Relaxed surfaces of Hf12O23 (P1)

Miller indices refer to the conventional cell with roughly a = 8.2 Å, b = 8.2 Å, c = 8.2 Å, alpha = 86.9°, beta = 65.8°, gamma = 93.6°. A slab's termination, or an adsorbate's site, needn't be the most stable one. Unless it was free, the lattice is the bulk crystal's, which may come from another functional.

A (2-11) slab (36 Hf and 69 O atoms), relaxed in r2SCAN with the first 35 atoms held:
105
Lattice="11.4551 0 0 2.1004 11.7957 0 0 0 24.8969" pbc="T T F"
O 10.118 1.739 11.229
O 6.687 3.695 11.217
O 3.198 5.663 11.232
O 11.196 7.617 11.248
O 7.755 9.582 11.238
Hf 3.139 1.501 11.984
Hf 11.128 3.465 11.99
Hf 7.653 5.422 11.973
Hf 4.192 7.4 11.977
Hf 12.168 9.347 11.985
Hf 8.708 11.337 11.99
O 2.693 8.803 12.121
O 5.109 0.941 12.173
O 1.649 2.911 12.16
O 9.615 4.848 12.198
O 6.164 6.83 12.154
O 10.675 10.747 12.182
O 7.597 1.273 12.731
O 4.138 3.26 12.735
O 5.177 9.151 12.692
O 13.171 11.099 12.706
O 12.096 5.199 12.773
O 8.642 7.156 12.756
Hf 9.564 0.695 12.906
Hf 6.092 2.673 12.912
Hf 2.627 4.638 12.916
Hf 10.6 6.586 12.939
Hf 7.145 8.566 12.91
Hf 3.677 10.536 12.878
O 2.553 0.46 13.624
O 10.568 2.416 13.656
O 7.055 4.418 13.662
O 3.605 6.389 13.664
O 11.588 8.3 13.68
O 8.118 10.312 13.668
O 2.875 1.061 7.509
O 3.909 6.954 7.545
O 8.446 10.87 7.543
O 10.893 2.997 7.553
O 11.943 8.899 7.554
O 5.796 2.151 8.114
O 9.272 0.18 8.165
O 2.324 4.109 8.188
O 10.306 6.088 8.199
O 6.861 8.04 8.206
O 3.381 10.005 8.173
Hf 7.238 0.638 8.292
Hf 3.759 2.603 8.319
Hf 11.749 4.575 8.318
Hf 4.821 8.5 8.311
Hf 12.81 10.471 8.321
Hf 8.293 6.552 8.368
O 0.271 0.469 9.037
O 8.25 2.43 9.004
O 4.782 4.396 9.018
O 1.317 6.367 9.034
O 9.325 8.37 9.008
O 5.834 10.308 9.024
Hf 4.364 11.745 9.044
Hf 10.247 1.908 9.092
Hf 6.735 3.799 9.131
Hf 3.308 5.843 9.088
Hf 11.302 7.813 9.094
Hf 7.831 9.785 9.099
O 7.787 5.634 9.935
O 3.258 1.676 9.963
O 11.247 3.702 9.97
O 4.334 7.61 9.957
O 12.286 9.601 9.973
O 8.831 11.578 9.96
O 9.438 0.474 14.934
O 5.966 2.436 14.929
O 2.572 4.397 14.931
O 6.96 8.395 14.924
O 3.571 10.335 14.918
Hf 11.567 8.293 15.737
Hf 2.477 0.312 15.787
Hf 10.461 2.276 15.771
O 8.955 3.681 15.765
Hf 6.973 4.242 15.78
Hf 3.514 6.22 15.802
O 2.086 7.713 15.819
O 10.053 9.684 15.82
Hf 8.043 10.153 15.798
O 6.571 11.589 15.847
O 1.002 1.738 15.855
O 5.49 5.684 15.879
Hf 9.987 5.5 16.304
Hf 5.473 1.586 16.597
Hf 2.005 3.549 16.566
O 11.435 4.031 16.551
O 7.984 5.983 16.56
Hf 6.536 7.478 16.566
Hf 3.094 9.459 16.585
Hf 11.041 11.444 16.612
O 3.444 2.038 16.73
O 4.506 7.942 16.748
O 6.905 0.078 16.765
O 12.508 9.943 16.759
O 10.862 7.041 17.056
O 9.837 1.216 17.345
O 6.358 3.157 17.341
O 2.838 5.139 17.34
O 7.459 9.021 17.335
O 3.988 11.023 17.343

A (001) slab (24 Hf and 46 O atoms), relaxed in r2SCAN with the first 29 atoms held:
70
Lattice="8.2126 0 0 0.4337 8.1952 0 0 0 28.6419" pbc="T T F"
Hf 7.5 0.759 11.981
Hf 2.169 3.484 11.985
Hf 5.05 6.227 11.976
O 1.068 1.761 12.138
O 3.936 4.511 12.171
O 6.814 7.251 12.188
O 6.425 4.774 12.703
O 1.089 7.502 12.75
O 3.548 2.038 12.752
Hf 2.432 0.321 12.923
Hf 5.319 3.064 12.917
Hf 8.193 5.785 12.917
O 6.717 1.645 13.675
O 1.326 4.316 13.681
O 4.243 7.076 13.668
O 2.277 0.481 14.97
O 5.182 3.259 14.961
O 8.005 5.933 14.963
Hf 6.55 1.806 15.712
Hf 1.172 4.493 15.714
Hf 4.085 7.241 15.718
O 5.437 0.074 15.885
O 2.961 5.516 15.888
O 2.538 3.057 16.446
O 7.91 0.369 16.456
O 5.451 5.8 16.491
Hf 1.464 1.348 16.649
Hf 4.329 4.086 16.641
Hf 7.224 6.826 16.642
O 7.145 1.08 7.533
O 1.84 3.829 7.544
O 4.745 6.59 7.53
O 4.94 3.455 8.147
O 2.053 0.723 8.15
Hf 3.077 2.533 8.308
Hf 5.946 5.267 8.309
Hf 0.625 8.008 8.311
O 4.495 1.036 9.022
O 7.379 3.8 8.975
O 2.015 6.498 8.967
Hf 6.293 2.026 9.065
Hf 0.969 4.751 9.083
Hf 3.842 7.49 9.062
O 7.716 0.537 9.959
O 2.404 3.252 9.972
O 5.253 5.991 9.954
O 6.147 2.188 11.191
O 0.826 4.912 11.202
O 3.68 7.642 11.188
O 5.72 2.667 17.422
O 0.356 5.367 17.425
O 3.274 8.099 17.441
O 1.264 1.561 18.669
O 4.116 4.284 18.66
O 7.033 7.048 18.662
Hf 2.669 0.081 19.557
O 4.472 1.07 19.616
Hf 5.551 2.817 19.552
O 7.349 3.801 19.628
Hf 8.428 5.545 19.554
O 2.019 6.529 19.614
Hf 0.561 2.299 20.319
Hf 3.438 5.031 20.317
Hf 6.325 7.768 20.319
O 6.914 1.377 20.477
O 1.581 4.108 20.479
O 4.467 6.837 20.472
O 1.792 1.003 21.099
O 4.679 3.74 21.09
O 7.553 6.465 21.092

A (11-1) slab (36 Hf and 69 O atoms), relaxed in r2SCAN with the first 35 atoms held:
105
Lattice="11.913 0 0 3.9795 11.3011 0 0 0 24.9129" pbc="T T F"
O 1.949 4.014 11.23
O 5.954 4.03 11.235
O 9.973 4.012 11.231
O 3.956 9.661 11.238
O 7.96 9.667 11.239
O 11.93 9.681 11.241
Hf 3.975 0.361 11.99
Hf 7.941 0.367 11.99
Hf 11.919 0.354 11.991
Hf 5.964 6.017 11.986
Hf 9.967 6.006 11.984
Hf 13.872 6.007 11.983
O 1.991 0.848 12.142
O 5.957 0.838 12.201
O 9.93 0.843 12.16
O 3.962 6.489 12.175
O 7.967 6.489 12.179
O 3.969 2.367 12.73
O 7.947 2.374 12.733
O 5.964 8.018 12.716
O 9.965 7.983 12.732
O 13.876 7.979 12.741
O 11.918 2.337 12.766
Hf 1.983 2.84 12.923
Hf 5.957 2.846 12.92
Hf 9.938 2.838 12.922
Hf 3.971 8.472 12.916
Hf 7.956 8.475 12.916
Hf 11.921 8.49 12.92
O 1.95 4.841 13.665
O 5.965 4.835 13.677
O 9.977 4.835 13.668
O 4.007 10.475 13.68
O 7.926 10.48 13.678
O 11.931 10.508 13.683
O 3.974 11.137 7.547
O 2.005 5.484 7.554
O 5.958 5.492 7.562
O 9.916 5.476 7.554
O 7.999 11.133 7.552
O 11.876 11.13 7.553
O 11.918 7.892 8.144
O 1.992 2.245 8.164
O 9.927 2.243 8.165
O 3.975 7.899 8.168
O 7.953 7.897 8.158
Hf 3.971 1.624 8.317
Hf 7.947 1.623 8.313
Hf 11.916 1.632 8.31
Hf 5.965 7.293 8.311
Hf 9.938 7.279 8.313
Hf 13.9 7.286 8.313
O 3.998 3.668 9.018
O 7.92 3.667 9.019
O 11.917 3.7 9.012
O 13.899 9.346 9.033
O 5.967 9.359 9.036
Hf 1.992 4.218 9.091
Hf 5.959 4.23 9.108
Hf 9.927 4.214 9.092
O 9.938 9.318 9.068
Hf 3.975 9.876 9.098
Hf 7.961 9.873 9.1
Hf 11.911 9.873 9.104
O 3.984 0.627 9.964
O 7.935 0.632 9.961
O 11.916 0.628 9.964
O 5.97 6.309 9.975
O 9.946 6.268 9.969
O 13.889 6.275 9.968
O 2.003 2.592 14.947
O 5.954 2.567 14.941
O 9.921 2.574 14.945
O 4.007 8.213 14.936
O 7.921 8.212 14.935
O 11.917 8.237 14.943
Hf 1.99 4.624 15.815
Hf 5.961 4.614 15.814
Hf 9.939 4.622 15.816
Hf 4 10.27 15.799
Hf 7.936 10.267 15.798
Hf 11.925 10.284 15.807
O 7.95 5.147 15.866
O 3.976 5.156 15.86
O 11.92 5.155 15.896
O 9.928 10.806 15.869
O 13.922 10.81 15.873
Hf 5.949 1.55 16.587
Hf 1.991 1.566 16.595
Hf 9.938 1.555 16.589
Hf 3.987 7.214 16.595
Hf 7.94 7.211 16.594
Hf 11.92 7.224 16.594
O 3.945 0.93 16.712
O 11.946 0.938 16.704
O 7.944 0.961 16.748
O 9.929 6.612 16.743
O 13.911 6.62 16.741
O 5.964 6.582 16.767
O 4.02 9.022 17.344
O 7.914 9.017 17.344
O 5.947 3.346 17.358
O 1.992 3.366 17.366
O 9.949 3.354 17.358
O 11.924 9.02 17.359
